Relaxed structures from a DFT study of a Si dangling bond (backed by two N and one O) near the interface of Si2N2O on Si(001)

They can include metastable forms and reference structures, such as a clean host or a free molecule. Learned potentials proposed many of the starting structures, and made any amorphous part.

A reaction's end (H9N50O25Si161, charge +1), relaxed in r2SCAN:
245
Lattice="11.5491 0 0 0 11.5491 0 -0.0578 0.2343 28.0609" pbc="T T T"
O 7.343 7.486 0.105
N 11.341 0.234 0.163
N 3.516 3.343 0.346
Si 9.518 3.912 0.739
Si 6.546 11.493 0.673
Si 1.399 0.339 0.889
Si 5.111 3.71 0.92
Si 5.873 7.643 0.875
Si 1.373 7.776 0.903
Si 9.714 0.1 0.983
Si 10.487 7.81 0.985
Si 2.092 4.029 1.139
Si 1.909 9.815 2.032
Si 5.83 1.821 2.099
Si 9.634 5.878 2.081
Si 5.963 9.658 2.098
Si 5.588 5.717 2.186
Si 9.765 9.677 2.245
Si 9.542 2.061 2.253
Si 1.686 2.091 2.406
Si 1.931 5.989 2.358
Si 7.652 5.823 3.441
Si 3.903 9.767 3.377
Si 3.821 1.927 3.478
Si 7.636 1.998 3.587
Si 11.486 5.784 3.596
Si 7.793 9.623 3.562
Si 0.102 9.754 3.608
Si 11.377 2.049 3.74
Si 3.831 5.937 3.69
Si 3.838 0.056 4.879
Si 3.843 3.889 4.864
Si 7.681 3.947 4.89
Si 7.692 7.712 4.907
Si -0.004 7.775 4.912
Si 3.876 7.906 4.911
Si 7.708 11.588 4.903
Si 11.523 0.081 5.006
Si 11.487 3.955 5.043
Si 5.767 0.07 6.248
Si 5.753 3.947 6.242
Si 1.936 0.081 6.289
Si 9.588 0.054 6.326
Si 1.938 3.903 6.265
Si 9.551 3.946 6.329
Si 1.935 7.795 6.267
Si 5.779 7.811 6.294
Si 9.614 7.758 6.29
Si 1.932 2.006 7.644
Si 5.772 2.019 7.6
Si 1.951 5.836 7.604
Si 5.746 5.851 7.629
Si 1.91 9.708 7.648
Si 9.591 2.004 7.656
Si 9.598 5.849 7.682
Si 5.773 9.733 7.656
Si 9.587 9.685 7.676
Si -0.01 2.01 8.986
Si 3.858 2.033 8.983
Si 7.667 2.016 9.004
Si 0.022 5.81 8.973
Si 3.834 5.827 9.005
Si 7.661 5.844 9.019
Si -0.008 9.701 9.011
Si 3.841 9.724 9.012
Si 7.669 9.731 9.045
Si 0.017 7.732 10.311
Si 3.837 7.764 10.322
Si 7.655 7.774 10.349
Si -0.006 0.104 10.352
Si 3.849 0.137 10.355
Si 7.671 0.129 10.397
Si 0.006 3.909 10.387
Si 3.829 3.914 10.406
Si 7.673 3.912 10.402
Si 9.626 7.738 11.624
Si 9.626 0.116 11.715
Si 1.925 0.175 11.71
Si 5.732 7.735 11.698
Si 1.929 7.769 11.683
Si 5.739 0.138 11.761
Si 1.906 3.909 11.803
Si 5.746 3.892 11.781
Si 9.624 3.903 11.751
Si 9.638 9.665 12.933
Si 1.919 9.753 12.941
Si 9.587 5.87 13.045
Si 5.707 9.687 12.974
Si 5.76 5.825 13.104
Si 1.934 5.882 13.103
Si 1.902 2.007 13.248
Si 5.733 2.021 13.243
Si 9.67 1.992 13.164
Si 7.681 9.552 14.19
Si 3.786 9.709 14.327
Si 0.013 9.836 14.264
Si 11.504 6 14.376
Si 7.747 1.949 14.513
Si 3.864 5.814 14.497
Si 7.691 5.787 14.457
Si -0.02 2.05 14.676
Si 3.802 1.998 14.694
Si -0.008 8.008 15.65
Si 7.675 11.378 15.578
Si 3.79 7.815 15.709
Si 7.611 7.76 15.719
Si 0.014 4.197 15.834
Si 7.836 3.897 15.887
Si 3.809 11.456 15.896
Si 11.451 11.505 15.924
Si 3.818 4.015 16.072
Si 9.57 8.233 16.89
Si 5.86 10.704 16.875
Si 5.664 8.19 17.049
Si 1.865 7.88 17.064
Si 9.382 11.127 17.148
Si 5.91 3.686 17.203
Si 1.838 11.119 17.238
Si 9.751 4.425 17.306
Si 1.811 4.654 17.308
O 9.306 1.019 17.99
N 1.7 6.314 18.015
N 1.911 9.46 17.968
N 9.116 9.601 18.045
N 6.097 2.209 18.253
H 10.088 3.364 18.282
Si 9.777 6.589 18.438
O 5.335 7.291 18.433
O 1.507 3.525 18.486
N 1.945 0.675 18.59
N 6.326 4.71 18.61
Si 6.168 0.508 18.702
N 8.269 7.163 19.077
Si 1.746 2.219 19.399
Si 5.515 5.991 19.404
Si 8.864 1.466 19.466
Si 6.649 3.28 19.487
Si 8.311 8.858 19.459
N 11.027 7.051 19.629
N 4.871 11.228 19.591
Si 3.328 0.356 19.693
Si 1.122 6.564 19.659
Si 1.664 9.467 19.668
N 7.51 0.494 19.864
H 7.926 6.681 19.901
O 6.829 9.393 19.935
N 3.389 2.063 19.956
N 8.252 3.033 19.958
N 4.123 5.15 19.981
O 0.089 9.667 20.035
N 2.114 7.92 20.325
O 10.126 1.188 20.446
Si 4.134 3.425 20.65
N 2.533 10.639 20.591
Si 10.854 8.403 20.704
Si 5.517 10.028 20.726
O 5.733 3.149 20.842
N 1.347 5.325 20.771
O 6.283 6.475 20.835
N 0.823 2.5 20.927
N 9.235 8.791 20.934
Si 3.009 5.486 21.219
N 4.731 8.607 21.424
Si 7.499 0.34 21.576
Si 10.871 2.073 21.585
Si 8.463 3.23 21.653
O 10.055 3.507 21.796
Si 1.36 3.912 21.765
Si 3.072 8.142 21.789
N 3.073 3.894 21.863
N 6.039 11.132 21.981
H 7.725 4.441 22.1
Si 5.903 7.478 22.083
O -0.025 8.17 22.174
Si 2.423 10.786 22.262
N 8.723 10.99 22.327
N 8.037 1.782 22.488
N 3.068 6.592 22.499
Si 8.694 9.305 22.467
O 3.619 11.723 22.724
N 7.191 8.448 22.757
O 1.076 11.434 22.826
N 2.581 9.264 22.97
H 8.015 5.429 23.061
Si 5.141 0.317 23.213
N 10.761 1.434 23.21
Si 9.149 0.724 23.404
N 5.18 2.032 23.366
H 6.065 2.516 23.411
N 0.824 4.268 23.425
N 5.39 6.372 23.449
H 6.811 8.788 23.642
Si 11.104 8.079 23.733
Si 0.824 1.088 23.883
N 2.213 2.126 23.943
O 7.958 6.023 23.862
N 10.518 6.493 23.935
N 9.736 9.125 23.906
Si 3.759 5.973 23.971
Si 3.887 2.601 24.288
N 3.512 4.315 24.428
Si 11.345 5.1 24.416
Si 2.19 9.364 24.627
Si 1.907 3.671 24.659
Si 6.443 5.98 24.664
N 0.879 8.21 24.831
N 5.42 11.355 24.81
Si 9.278 5.93 24.903
H 1.759 10.692 24.941
N 8.53 11.574 24.895
N 9.885 4.345 25.022
H 5.217 10.413 25.119
O 6.597 4.495 25.244
Si 9.23 10.052 25.269
O 0.583 0.732 25.448
N 3.215 6.789 25.395
O 6.462 7.181 25.729
O 3.458 9.304 25.713
N 0.659 5.549 25.875
Si 1.517 6.99 25.872
N 4.138 2.082 25.958
Si 5.423 0.974 26.066
N 6.873 1.96 26.131
O 8.104 9.217 26.115
O 8.866 6.684 26.241
N 9.805 1.734 26.314
N 1.645 3.256 26.323
O 10.443 10.494 26.26
Si 8.265 0.979 26.368
Si 10.999 0.481 26.543
Si 9.777 3.417 26.466
Si 6.893 3.611 26.625
Si 7.697 7.758 26.627
Si 3.551 7.959 26.639
Si 2.953 2.442 27.139
Si 0.812 4.428 27.26
N 8.387 3.881 27.373
N 1.996 7.683 27.38
O 5.457 11.66 27.452
O 5.787 4.252 27.567
H 10.021 8.18 27.631
N 10.803 3.985 27.696
O 4.734 8.028 27.7
O 2.414 1.022 27.774
N 8.15 0.291 27.997

A reaction's end (H9N50O25Si161, charge +1), relaxed in r2SCAN:
245
Lattice="11.5491 0 0 0 11.5491 0 -0.0578 0.2343 28.0609" pbc="T T T"
O 7.347 7.476 0.107
N 11.336 0.227 0.173
N 3.51 3.309 0.37
Si 9.494 3.92 0.72
Si 6.548 11.475 0.711
Si 1.396 0.303 0.902
Si 5.109 3.691 0.934
Si 5.883 7.629 0.875
Si 1.352 7.737 0.899
Si 9.709 0.095 0.995
Si 10.47 7.802 0.991
Si 2.084 4.004 1.156
Si 1.901 9.778 2.034
Si 5.824 1.807 2.12
Si 9.616 5.87 2.084
Si 5.965 9.633 2.118
Si 9.536 2.065 2.246
Si 5.582 5.706 2.19
Si 9.758 9.668 2.255
Si 1.676 2.062 2.416
Si 1.919 5.967 2.369
Si 3.895 9.747 3.383
Si 3.812 1.911 3.491
Si 7.641 5.81 3.451
Si 7.638 1.988 3.595
Si 11.47 5.765 3.6
Si 7.792 9.61 3.58
Si 0.096 9.734 3.616
Si 11.364 2.034 3.744
Si 3.824 5.922 3.694
Si 3.833 3.876 4.872
Si 7.672 3.934 4.9
Si 7.684 7.697 4.92
Si 11.533 7.756 4.919
Si 3.866 7.889 4.92
Si 3.828 11.586 4.887
Si 7.703 11.577 4.913
Si 11.513 0.065 5.011
Si 11.476 3.939 5.05
Si 1.925 0.067 6.296
Si 5.758 0.056 6.255
Si 1.927 3.89 6.272
Si 5.743 3.932 6.25
Si 9.542 3.93 6.339
Si 9.605 7.741 6.301
Si 1.923 7.779 6.274
Si 5.768 7.797 6.303
Si 9.581 11.588 6.336
Si 5.76 2.004 7.608
Si 1.939 5.821 7.613
Si 5.734 5.836 7.638
Si 1.921 1.992 7.652
Si 9.581 1.989 7.666
Si 9.587 5.833 7.693
Si 1.898 9.694 7.656
Si 5.762 9.72 7.663
Si 9.576 9.669 7.686
Si 3.846 2.019 8.992
Si 7.655 2.002 9.012
Si 11.529 1.997 8.995
Si 0.011 5.796 8.983
Si 3.822 5.813 9.014
Si 7.648 5.828 9.027
Si 3.829 9.711 9.019
Si 11.529 9.687 9.021
Si 7.657 9.717 9.054
Si 0.004 7.718 10.321
Si 3.824 7.751 10.331
Si -0.019 0.091 10.361
Si 3.836 0.123 10.364
Si 7.658 0.115 10.406
Si -0.006 3.895 10.397
Si 3.817 3.9 10.416
Si 7.66 3.897 10.411
Si 7.641 7.76 10.356
Si 9.61 7.725 11.631
Si 9.612 0.105 11.724
Si 1.911 0.163 11.719
Si 5.719 7.721 11.708
Si 1.916 7.756 11.693
Si 5.726 0.126 11.771
Si 1.893 3.896 11.813
Si 5.733 3.878 11.79
Si 9.611 3.891 11.76
Si 1.903 9.741 12.949
Si 9.622 9.653 12.939
Si 5.694 9.674 12.984
Si 5.745 5.811 13.115
Si 1.919 5.869 13.114
Si 9.57 5.857 13.053
Si 9.654 1.981 13.175
Si 1.887 1.995 13.258
Si 5.719 2.009 13.254
Si 7.668 9.543 14.2
Si 3.77 9.697 14.333
Si -0.005 9.823 14.271
Si 11.487 5.992 14.383
Si 7.732 1.94 14.527
Si 3.849 5.798 14.509
Si 7.675 5.774 14.468
Si 3.786 1.986 14.705
Si 11.514 2.038 14.686
Si 7.66 11.369 15.589
Si 3.775 7.804 15.714
Si 7.603 7.75 15.726
Si -0.021 7.997 15.662
Si -0.009 4.189 15.84
Si 7.819 3.889 15.907
Si 3.79 11.444 15.904
Si 11.428 11.491 15.93
Si 3.8 4 16.087
Si 9.559 8.22 16.905
Si 5.844 10.694 16.883
Si 5.653 8.185 17.044
Si 1.854 7.868 17.075
Si 5.892 3.671 17.224
Si 1.814 11.096 17.238
Si 9.362 11.119 17.165
Si 9.736 4.416 17.325
Si 1.785 4.648 17.313
O 9.281 1.009 18.007
N 1.686 6.307 18.027
N 1.903 9.446 17.981
N 9.101 9.589 18.055
N 6.078 2.195 18.275
H 10.067 3.352 18.299
O 5.329 7.286 18.426
O 1.455 3.512 18.48
Si 9.77 6.581 18.461
N 1.904 0.65 18.591
N 6.291 4.688 18.64
Si 6.156 0.493 18.713
N 8.262 7.149 19.102
Si 1.692 2.2 19.384
Si 5.503 5.998 19.409
Si 8.842 1.461 19.486
Si 6.63 3.262 19.514
Si 8.304 8.847 19.474
N 11.024 7.051 19.646
N 4.853 11.228 19.606
Si 3.304 0.354 19.678
Si 1.118 6.56 19.676
Si 1.655 9.465 19.682
N 7.492 0.476 19.88
N 3.351 2.072 19.903
H 7.933 6.67 19.935
O 6.819 9.388 19.939
N 8.221 3.013 19.991
N 4.087 5.173 19.971
O 0.081 9.669 20.039
N 2.108 7.922 20.347
O 10.107 1.172 20.459
Si 4.068 3.46 20.557
N 2.523 10.648 20.606
Si 10.85 8.407 20.718
Si 5.503 10.008 20.726
N 1.347 5.313 20.78
O 6.259 6.473 20.83
N 0.803 2.48 20.925
O 5.651 3.117 20.853
N 9.23 8.794 20.944
Si 2.996 5.491 21.25
N 4.73 8.597 21.434
Si 7.502 0.329 21.59
Si 10.842 2.072 21.594
Si 8.424 3.263 21.699
O 10.033 3.497 21.798
Si 1.351 3.889 21.763
Si 3.075 8.15 21.811
N 3.08 3.873 21.858
N 6.022 11.134 21.989
H 7.668 4.427 22.145
Si 5.914 7.456 22.103
O -0.019 8.196 22.186
Si 2.425 10.815 22.275
N 8.713 10.976 22.346
N 8.011 1.768 22.509
H 5.347 2.526 22.518
N 3.054 6.598 22.525
Si 8.69 9.29 22.484
O 3.615 0.268 22.696
N 7.176 8.468 22.754
O 1.092 11.465 22.854
N 2.619 9.302 22.999
Si 5.123 0.248 23.228
N 10.739 1.428 23.221
Si 9.129 0.714 23.42
N 5.239 2.075 23.436
N 0.793 4.243 23.388
N 5.391 6.381 23.458
Si 11.097 8.071 23.742
H 6.833 8.737 23.677
Si 0.795 1.114 23.907
H 6.094 2.344 23.944
O 7.944 6.054 23.874
N 10.52 6.5 23.94
N 9.738 9.126 23.919
N 2.166 2.175 23.987
Si 3.788 5.994 23.988
Si 11.286 5.074 24.349
Si 3.78 2.631 24.36
N 3.479 4.338 24.457
Si 6.524 5.956 24.615
Si 1.835 3.782 24.737
Si 2.176 9.361 24.653
Si 9.205 5.943 24.835
N 0.888 8.182 24.83
N 5.378 11.374 24.834
N 8.509 11.562 24.913
N 9.863 4.347 25.001
H 1.712 10.678 24.963
H 5.151 10.433 25.139
O 6.533 4.443 25.213
Si 9.204 10.03 25.287
N 3.239 6.808 25.398
O 0.563 0.72 25.461
N 0.795 5.41 25.747
Si 1.541 6.941 25.837
O 6.434 7.091 25.785
O 3.427 9.318 25.762
N 4.132 2.063 25.971
Si 5.413 0.959 26.13
N 6.851 1.945 26.123
O 8.069 9.18 26.101
N 9.791 1.74 26.328
O 8.918 6.678 26.253
O 10.411 10.491 26.284
Si 8.258 0.975 26.381
N 1.635 3.186 26.373
Si 9.757 3.436 26.438
Si 10.978 0.476 26.556
Si 6.87 3.62 26.603
Si 7.696 7.697 26.615
Si 3.539 7.953 26.663
Si 2.943 2.402 27.177
Si 0.811 4.389 27.27
N 8.364 3.878 27.356
N 1.972 7.618 27.375
O 5.443 11.636 27.491
O 5.769 4.223 27.574
H 10.011 8.184 27.639
N 10.778 4.029 27.67
O 4.704 8.04 27.739
O 2.44 0.966 27.801
N 8.138 0.29 28.011

A reaction's end (H9N50O25Si161, charge +1), relaxed in r2SCAN:
245
Lattice="11.5491 0 0 0 11.5491 0 -0.0578 0.2343 28.0609" pbc="T T T"
O 7.353 7.474 0.11
N 11.321 0.231 0.176
N 3.495 3.332 0.364
Si 9.485 3.911 0.721
Si 6.532 11.481 0.684
Si 1.378 0.327 0.902
Si 5.097 3.7 0.922
Si 5.888 7.63 0.875
Si 1.359 7.764 0.914
Si 9.695 0.095 0.995
Si 10.473 7.805 0.994
Si 2.07 4.021 1.15
Si 1.895 9.803 2.042
Si 5.812 1.811 2.106
Si 9.617 5.869 2.081
Si 5.959 9.642 2.106
Si 5.582 5.707 2.189
Si 9.521 2.063 2.252
Si 9.753 9.67 2.256
Si 1.667 2.082 2.417
Si 1.918 5.979 2.371
Si 7.64 5.813 3.448
Si 3.895 9.755 3.38
Si 3.805 1.917 3.485
Si 7.621 1.99 3.592
Si 11.468 5.773 3.6
Si 7.784 9.616 3.574
Si 0.09 9.745 3.618
Si 11.354 2.041 3.744
Si 3.824 5.927 3.693
Si 3.827 0.045 4.883
Si 3.831 3.879 4.869
Si 7.669 3.937 4.897
Si 7.681 7.702 4.915
Si 11.531 7.763 4.918
Si 3.865 7.895 4.915
Si 7.697 11.581 4.91
Si 11.509 0.074 5.011
Si 11.473 3.946 5.05
Si 5.741 3.937 6.248
Si 1.924 0.072 6.292
Si 5.756 0.061 6.254
Si 1.926 3.893 6.269
Si 9.539 3.935 6.337
Si 9.602 7.748 6.298
Si 1.923 7.784 6.27
Si 5.767 7.802 6.299
Si 9.577 11.595 6.334
Si 1.922 1.996 7.648
Si 5.761 2.009 7.606
Si 1.939 5.826 7.608
Si 5.735 5.841 7.635
Si 9.581 1.994 7.664
Si 9.587 5.84 7.689
Si 1.899 9.699 7.651
Si 5.762 9.724 7.661
Si 9.576 9.676 7.683
Si -0.018 2 8.992
Si 3.848 2.022 8.989
Si 7.657 2.006 9.011
Si 0.013 5.801 8.979
Si 3.823 5.817 9.01
Si 7.65 5.834 9.025
Si -0.018 9.692 9.016
Si 3.829 9.715 9.015
Si 7.658 9.721 9.051
Si 0.009 7.723 10.316
Si 3.826 7.755 10.325
Si -0.013 0.094 10.36
Si 3.84 0.126 10.361
Si 7.662 0.119 10.404
Si -0.001 3.898 10.393
Si 3.819 3.904 10.411
Si 7.664 3.902 10.408
Si 7.646 7.765 10.355
Si 9.617 7.731 11.628
Si 9.618 0.105 11.721
Si 1.918 0.164 11.719
Si 5.721 7.727 11.701
Si 1.921 7.761 11.688
Si 5.73 0.126 11.768
Si 1.898 3.898 11.81
Si 5.736 3.881 11.785
Si 9.616 3.893 11.755
Si 9.631 9.655 12.942
Si 9.582 5.86 13.047
Si 1.915 9.743 12.95
Si 5.698 9.675 12.982
Si 5.746 5.817 13.104
Si 1.927 5.873 13.107
Si 5.723 2.011 13.248
Si 9.664 1.982 13.169
Si 1.899 1.997 13.257
Si 7.672 9.539 14.197
Si 3.78 9.7 14.34
Si 0.008 9.823 14.271
Si 7.68 5.785 14.449
Si 11.498 5.995 14.38
Si 7.739 1.934 14.514
Si 3.854 5.808 14.502
Si -0.026 2.034 14.681
Si 3.799 1.987 14.707
Si 7.664 11.366 15.585
Si 7.603 7.746 15.727
Si 3.783 7.805 15.72
Si -0.009 7.998 15.662
Si 0.034 4.186 15.833
Si 7.827 3.895 15.873
Si 3.806 11.446 15.912
Si 11.455 11.491 15.932
Si 3.811 4.013 16.079
Si 9.564 8.22 16.896
Si 5.858 10.678 16.888
Si 1.863 7.872 17.081
Si 5.658 8.165 17.061
Si 9.381 11.096 17.136
Si 5.907 3.69 17.195
Si 9.751 4.447 17.267
Si 1.813 4.65 17.331
Si 1.836 11.11 17.258
O 9.295 0.984 18.004
N 1.699 6.307 18.033
N 1.914 9.451 17.982
N 9.109 9.588 18.05
N 6.074 2.19 18.239
H 10.056 3.356 18.24
O 5.337 7.257 18.44
O 1.498 3.513 18.496
Si 9.783 6.597 18.463
N 1.936 0.669 18.607
N 6.34 4.687 18.635
Si 6.138 0.487 18.711
N 8.268 7.155 19.099
Si 1.736 2.213 19.42
Si 5.523 5.978 19.438
Si 8.881 1.38 19.486
Si 6.572 3.239 19.482
Si 8.31 8.853 19.478
H 8.826 3.806 19.579
N 4.856 11.214 19.608
Si 3.311 0.342 19.719
Si 1.128 6.556 19.686
N 11.027 7.037 19.655
Si 1.659 9.454 19.683
N 7.464 0.568 19.911
H 7.935 6.692 19.94
O 6.838 9.429 19.936
N 3.377 2.051 19.981
N 8.26 3.046 19.967
N 4.142 5.118 20.021
O 0.079 9.652 20.025
N 2.112 7.912 20.342
O 10.131 1.169 20.464
N 2.515 10.629 20.61
Si 4.124 3.398 20.696
Si 10.854 8.4 20.728
N 1.358 5.309 20.781
O 6.295 6.472 20.844
Si 5.509 10.008 20.753
N 0.802 2.503 20.939
O 5.732 3.08 20.859
N 9.234 8.792 20.946
Si 3.014 5.472 21.252
N 4.734 8.582 21.428
Si 7.467 0.334 21.623
Si 10.86 2.071 21.612
Si 8.412 3.258 21.815
O 10.014 3.497 21.77
Si 1.35 3.907 21.798
Si 3.077 8.131 21.813
N 3.065 3.879 21.895
N 6.007 11.135 22.001
H 7.666 4.459 22.149
Si 5.913 7.45 22.122
O -0.017 8.196 22.192
Si 2.406 10.78 22.284
N 8.711 10.986 22.33
N 8.013 1.766 22.524
N 3.058 6.583 22.522
Si 8.688 9.295 22.486
O 3.591 0.199 22.709
N 7.17 8.483 22.752
O 1.056 11.431 22.84
N 2.597 9.264 22.992
Si 5.104 0.327 23.232
N 10.741 1.435 23.225
Si 9.141 0.698 23.432
N 5.15 2.042 23.387
N 0.793 4.259 23.433
H 6.036 2.51 23.527
N 5.381 6.382 23.47
H 6.797 8.81 23.646
Si 11.1 8.078 23.754
Si 0.812 1.085 23.906
O 7.939 6.054 23.864
N 10.524 6.503 23.939
N 9.736 9.136 23.915
N 2.186 2.133 23.967
Si 3.772 5.977 24.004
Si 3.857 2.609 24.321
Si 11.31 5.104 24.423
N 3.481 4.32 24.455
Si 6.521 5.958 24.622
Si 1.873 3.69 24.691
Si 2.196 9.362 24.652
Si 9.203 5.943 24.827
N 5.384 11.352 24.82
N 0.878 8.218 24.851
H 1.783 10.702 24.94
N 8.509 11.558 24.909
N 9.863 4.349 25.006
H 5.221 10.401 25.123
O 6.545 4.45 25.216
Si 9.2 10.028 25.293
N 3.209 6.797 25.412
O 0.555 0.707 25.459
O 6.43 7.096 25.786
O 3.449 9.306 25.751
N 0.683 5.519 25.861
Si 1.513 6.982 25.88
N 4.116 2.072 25.98
Si 5.401 0.963 26.085
N 6.848 1.944 26.141
O 8.066 9.18 26.103
O 8.912 6.68 26.245
N 9.782 1.736 26.317
N 1.619 3.229 26.348
O 10.404 10.489 26.291
Si 8.246 0.978 26.381
Si 9.75 3.432 26.444
Si 10.968 0.477 26.556
Si 6.862 3.613 26.601
Si 7.694 7.697 26.616
Si 3.547 7.95 26.663
Si 2.931 2.428 27.16
Si 0.789 4.416 27.268
N 8.357 3.878 27.361
N 1.984 7.666 27.397
O 5.438 11.643 27.467
O 5.766 4.234 27.57
H 10.015 8.183 27.641
N 10.774 3.991 27.689
O 4.717 8.029 27.736
O 2.402 1.004 27.794
N 8.134 0.284 28.009

A reaction's end (H9N50O25Si161, charge +1), relaxed in r2SCAN:
245
Lattice="11.5491 0 0 0 11.5491 0 -0.0578 0.2343 28.0609" pbc="T T T"
O 7.343 7.486 0.105
N 11.341 0.234 0.163
N 3.515 3.343 0.346
Si 9.518 3.912 0.739
Si 6.546 11.493 0.673
Si 1.399 0.339 0.889
Si 5.111 3.71 0.921
Si 5.873 7.643 0.875
Si 1.373 7.776 0.903
Si 9.714 0.101 0.983
Si 10.487 7.81 0.986
Si 2.092 4.029 1.139
Si 1.909 9.815 2.032
Si 5.83 1.821 2.1
Si 9.634 5.878 2.082
Si 5.963 9.657 2.098
Si 5.587 5.717 2.187
Si 9.764 9.677 2.245
Si 9.541 2.061 2.253
Si 1.685 2.091 2.407
Si 1.931 5.989 2.359
Si 7.651 5.823 3.441
Si 3.903 9.767 3.377
Si 3.821 1.927 3.479
Si 7.636 1.997 3.588
Si 11.486 5.784 3.596
Si 7.793 9.623 3.562
Si 0.102 9.754 3.608
Si 11.376 2.048 3.74
Si 3.831 5.937 3.69
Si 3.838 0.056 4.879
Si 3.842 3.889 4.864
Si 7.68 3.946 4.89
Si 7.691 7.712 4.907
Si -0.004 7.775 4.912
Si 3.876 7.906 4.911
Si 7.707 11.588 4.903
Si 11.523 0.081 5.006
Si 11.487 3.955 5.044
Si 5.767 0.069 6.248
Si 5.753 3.947 6.242
Si 1.936 0.081 6.289
Si 9.588 0.054 6.326
Si 1.938 3.903 6.265
Si 9.551 3.945 6.33
Si 1.935 7.795 6.267
Si 5.779 7.811 6.294
Si 9.614 7.758 6.29
Si 1.932 2.006 7.644
Si 5.772 2.018 7.6
Si 1.95 5.836 7.604
Si 5.746 5.851 7.63
Si 1.91 9.708 7.649
Si 9.59 2.004 7.657
Si 9.597 5.849 7.682
Si 5.773 9.733 7.656
Si 9.587 9.685 7.676
Si -0.01 2.01 8.986
Si 3.858 2.032 8.984
Si 7.667 2.016 9.004
Si 0.022 5.81 8.973
Si 3.834 5.827 9.005
Si 7.66 5.844 9.019
Si -0.009 9.701 9.011
Si 3.841 9.724 9.012
Si 7.669 9.731 9.045
Si 0.017 7.732 10.311
Si 3.837 7.764 10.322
Si 7.655 7.774 10.349
Si -0.007 0.104 10.353
Si 3.849 0.137 10.355
Si 7.671 0.129 10.397
Si 0.006 3.909 10.387
Si 3.829 3.914 10.406
Si 7.673 3.912 10.402
Si 9.625 7.738 11.624
Si 9.625 0.116 11.715
Si 1.925 0.175 11.711
Si 5.732 7.735 11.698
Si 1.929 7.769 11.683
Si 5.739 0.138 11.761
Si 1.906 3.909 11.804
Si 5.746 3.892 11.781
Si 9.623 3.904 11.751
Si 9.637 9.666 12.934
Si 1.919 9.753 12.941
Si 9.587 5.87 13.046
Si 5.707 9.687 12.975
Si 5.759 5.825 13.104
Si 1.933 5.882 13.103
Si 1.902 2.007 13.249
Si 5.733 2.021 13.243
Si 9.669 1.992 13.164
Si 7.68 9.553 14.191
Si 3.785 9.71 14.327
Si 0.013 9.837 14.264
Si 11.504 6.001 14.376
Si 7.747 1.949 14.513
Si 3.863 5.814 14.497
Si 7.69 5.787 14.457
Si -0.021 2.05 14.676
Si 3.801 1.998 14.694
Si 7.674 11.379 15.578
Si 3.79 7.816 15.709
Si 7.61 7.76 15.719
Si -0.008 8.008 15.65
Si 0.014 4.197 15.835
Si 7.836 3.898 15.888
Si 3.809 11.456 15.896
Si 11.451 11.505 15.925
Si 3.818 4.016 16.072
Si 9.57 8.234 16.89
Si 5.86 10.704 16.876
Si 5.664 8.191 17.049
Si 1.865 7.88 17.064
Si 9.381 11.128 17.148
Si 5.91 3.687 17.203
Si 1.838 11.119 17.238
Si 9.751 4.426 17.306
Si 1.811 4.655 17.308
O 9.306 1.02 17.99
N 1.699 6.315 18.015
N 1.911 9.46 17.968
N 9.115 9.602 18.045
N 6.097 2.209 18.253
H 10.087 3.365 18.282
Si 9.777 6.59 18.438
O 5.335 7.292 18.434
O 1.507 3.525 18.486
N 1.945 0.675 18.591
N 6.325 4.71 18.61
Si 6.167 0.508 18.702
N 8.269 7.164 19.077
Si 1.746 2.22 19.399
Si 5.515 5.991 19.404
Si 8.864 1.467 19.466
Si 6.648 3.281 19.487
Si 8.311 8.859 19.459
N 11.027 7.052 19.629
N 4.871 11.228 19.591
Si 3.328 0.356 19.693
Si 1.122 6.564 19.659
Si 1.664 9.467 19.668
N 7.509 0.495 19.864
H 7.926 6.682 19.901
O 6.829 9.393 19.936
N 3.389 2.064 19.956
N 8.251 3.034 19.959
N 4.122 5.151 19.981
O 0.089 9.667 20.036
N 2.114 7.92 20.325
O 10.126 1.189 20.446
Si 4.134 3.426 20.65
N 2.534 10.64 20.591
Si 10.854 8.404 20.704
Si 5.517 10.028 20.726
O 5.733 3.15 20.843
N 1.347 5.326 20.771
O 6.282 6.476 20.835
N 0.822 2.501 20.927
N 9.235 8.792 20.934
Si 3.008 5.487 21.219
N 4.731 8.608 21.424
Si 7.498 0.34 21.576
Si 10.871 2.074 21.586
Si 8.463 3.23 21.654
O 10.054 3.507 21.796
Si 1.36 3.913 21.766
Si 3.072 8.142 21.79
N 3.073 3.895 21.863
N 6.038 11.133 21.981
H 7.725 4.441 22.102
Si 5.903 7.479 22.083
O -0.026 8.17 22.175
Si 2.423 10.787 22.263
N 8.723 10.991 22.328
N 8.037 1.782 22.489
N 3.067 6.593 22.499
Si 8.694 9.306 22.467
O 3.619 11.723 22.725
N 7.191 8.448 22.757
O 1.076 11.435 22.826
N 2.58 9.264 22.971
H 8.012 5.423 23.062
Si 5.14 0.318 23.213
N 10.761 1.435 23.21
Si 9.149 0.724 23.404
N 5.179 2.032 23.366
H 6.065 2.516 23.412
N 0.824 4.269 23.425
N 5.39 6.373 23.449
H 6.812 8.785 23.644
Si 11.104 8.079 23.733
Si 0.824 1.089 23.884
N 2.213 2.126 23.944
O 7.958 6.02 23.862
N 10.517 6.494 23.935
N 9.736 9.125 23.906
Si 3.759 5.973 23.971
Si 3.887 2.601 24.288
N 3.512 4.316 24.428
Si 11.345 5.1 24.416
Si 2.19 9.364 24.627
Si 1.907 3.672 24.659
Si 6.443 5.98 24.664
N 0.879 8.21 24.831
N 5.421 11.356 24.81
Si 9.277 5.93 24.902
H 1.757 10.692 24.942
N 8.531 11.575 24.895
N 9.885 4.345 25.022
H 5.221 10.413 25.119
O 6.595 4.495 25.245
Si 9.23 10.053 25.269
O 0.582 0.733 25.448
N 3.215 6.79 25.395
O 6.462 7.182 25.728
O 3.457 9.305 25.713
N 0.659 5.549 25.875
Si 1.517 6.99 25.872
N 4.138 2.082 25.958
Si 5.424 0.974 26.066
N 6.873 1.96 26.132
O 8.104 9.217 26.115
O 8.866 6.684 26.241
N 9.805 1.734 26.314
N 1.645 3.256 26.324
O 10.443 10.494 26.261
Si 8.265 0.98 26.369
Si 10.999 0.482 26.543
Si 9.777 3.417 26.466
Si 6.893 3.611 26.626
Si 7.697 7.758 26.627
Si 3.551 7.96 26.639
Si 2.953 2.442 27.14
Si 0.812 4.428 27.26
N 8.387 3.882 27.373
N 1.996 7.684 27.38
O 5.457 11.661 27.452
O 5.788 4.252 27.569
H 10.021 8.179 27.631
N 10.803 3.986 27.696
O 4.734 8.028 27.7
O 2.414 1.022 27.774
N 8.15 0.291 27.997
